Relaxed surfaces of ScCHfN (P4/nmm)

Miller indices refer to the conventional cell with roughly a = 3.2 Å, c = 9.2 Å. A slab's termination, or an adsorbate's site, needn't be the most stable one. Unless it was free, the lattice is the bulk crystal's, which may come from another functional.

A (001) slab (4 C, 4 Hf, 4 N and 4 Sc atoms), relaxed in r2SCAN:
16
Lattice="3.237 0 0 0 3.237 0 0 0 31.1065" pbc="T T F"
N 0.809 0.809 7.574
Sc 2.428 2.428 7.556
Hf 0.809 0.809 9.789
C 2.428 2.428 9.802
C 0.809 0.809 12.141
Hf 2.428 2.428 12.17
N 2.428 2.428 14.427
Sc 0.809 0.809 14.455
N 0.809 0.809 16.68
Sc 2.428 2.428 16.652
Hf 0.809 0.809 18.937
C 2.428 2.428 18.965
C 0.809 0.809 21.304
Hf 2.428 2.428 21.318
N 2.428 2.428 23.533
Sc 0.809 0.809 23.55

A (110) slab (10 C, 10 Hf, 10 N and 10 Sc atoms), relaxed in r2SCAN:
40
Lattice="4.5779 0 0 0 9.1532 0 0 0 24.1557" pbc="T T F"
C 0 3.435 7.514
C 2.289 5.718 7.514
Sc 0 1.098 7.591
N 2.289 1.138 7.577
Hf 2.289 3.389 7.562
Hf 0 5.764 7.562
N 0 8.016 7.577
Sc 2.289 8.055 7.591
N 0 1.13 9.79
Sc 2.289 1.108 9.802
Hf 0 3.396 9.794
C 2.289 3.413 9.767
C 0 5.74 9.767
Hf 2.289 5.757 9.794
Sc 0 8.045 9.802
N 2.289 8.023 9.79
Sc 0 1.103 12.078
N 2.289 1.129 12.078
C 0 3.416 12.078
Hf 2.289 3.394 12.078
C 2.289 5.737 12.078
Hf 0 5.759 12.078
N 0 8.024 12.078
Sc 2.289 8.05 12.078
N 0 1.13 14.365
Sc 2.289 1.108 14.354
Hf 0 3.396 14.362
C 2.289 3.413 14.389
C 0 5.74 14.389
Hf 2.289 5.757 14.362
Sc 0 8.045 14.354
N 2.289 8.023 14.365
Sc 0 1.098 16.564
N 2.289 1.138 16.579
C 0 3.435 16.642
Hf 2.289 3.389 16.594
C 2.289 5.718 16.642
Hf 0 5.764 16.594
N 0 8.016 16.579
Sc 2.289 8.055 16.564
